Relaxed crystal structures

SrHg2Al2 (I4/mmm), relaxed in r2SCAN:
{"group": "I4/mmm", "cell": {"a": 4.397, "c": 12.095}, "sites": [["Sr", "2a", 0, 0, 0], ["Hg", "4e", 0, 0, 0.3817], ["Al", "4d", 0, 0.5, 0.25]]}

BaMg2Al2 (I4/mmm), relaxed in r2SCAN:
{"group": "I4/mmm", "cell": {"a": 4.804, "c": 11.936}, "sites": [["Ba", "2a", 0, 0, 0], ["Al", "4e", 0, 0, 0.3894], ["Mg", "4d", 0, 0.5, 0.25]]}

Sr2AlSi2 (I4/mmm), relaxed in PBEsol:
{"group": "I4/mmm", "cell": {"a": 6.169, "c": 7.318}, "sites": [["Al", "2a", 0, 0, 0], ["Si", "4e", 0, 0, 0.341], ["Sr", "4d", 0, 0.5, 0.25]]}

Be2AlB2 (I4/mmm), relaxed in r2SCAN:
{"group": "I4/mmm", "cell": {"a": 3.116, "c": 8.443}, "sites": [["Al", "2a", 0, 0, 0], ["B", "4e", 0, 0, 0.3996], ["Be", "4d", 0, 0.5, 0.25]]}

Ni2Be2Al (I4/mmm), relaxed in r2SCAN:
{"group": "I4/mmm", "cell": {"a": 2.946, "c": 11.995}, "sites": [["Al", "2a", 0, 0, 0], ["Ni", "4e", 0, 0, 0.3917], ["Be", "4d", 0, 0.5, 0.25]]}

CaCu2Al2 (I4/mmm), relaxed in PBEsol:
{"group": "I4/mmm", "cell": {"a": 4.044, "c": 10.646}, "sites": [["Ca", "2a", 0, 0, 0], ["Cu", "4e", 0, 0, 0.3852], ["Al", "4d", 0, 0.5, 0.25]]}

BaCu2Al2 (I4/mmm), relaxed in PBEsol:
{"group": "I4/mmm", "cell": {"a": 4.208, "c": 11.525}, "sites": [["Ba", "2a", 0, 0, 0], ["Cu", "4e", 0, 0, 0.3676], ["Al", "4d", 0, 0.5, 0.25]]}

CaNi2Al2 (I4/mmm), relaxed in PBEsol:
{"group": "I4/mmm", "cell": {"a": 3.973, "c": 10.298}, "sites": [["Ca", "2a", 0, 0, 0], ["Ni", "4e", 0, 0, 0.3859], ["Al", "4d", 0, 0.5, 0.25]]}

AcAl2Si2 (I4/mmm), relaxed in PBEsol:
{"group": "I4/mmm", "cell": {"a": 4.201, "c": 11.318}, "sites": [["Ac", "2a", 0, 0, 0], ["Si", "4e", 0, 0, 0.3811], ["Al", "4d", 0, 0.5, 0.25]]}

AcCu2Al2 (I4/mmm), relaxed in r2SCAN:
{"group": "I4/mmm", "cell": {"a": 4.197, "c": 11.223}, "sites": [["Ac", "2a", 0, 0, 0], ["Cu", "4e", 0, 0, 0.3768], ["Al", "4d", 0, 0.5, 0.25]]}
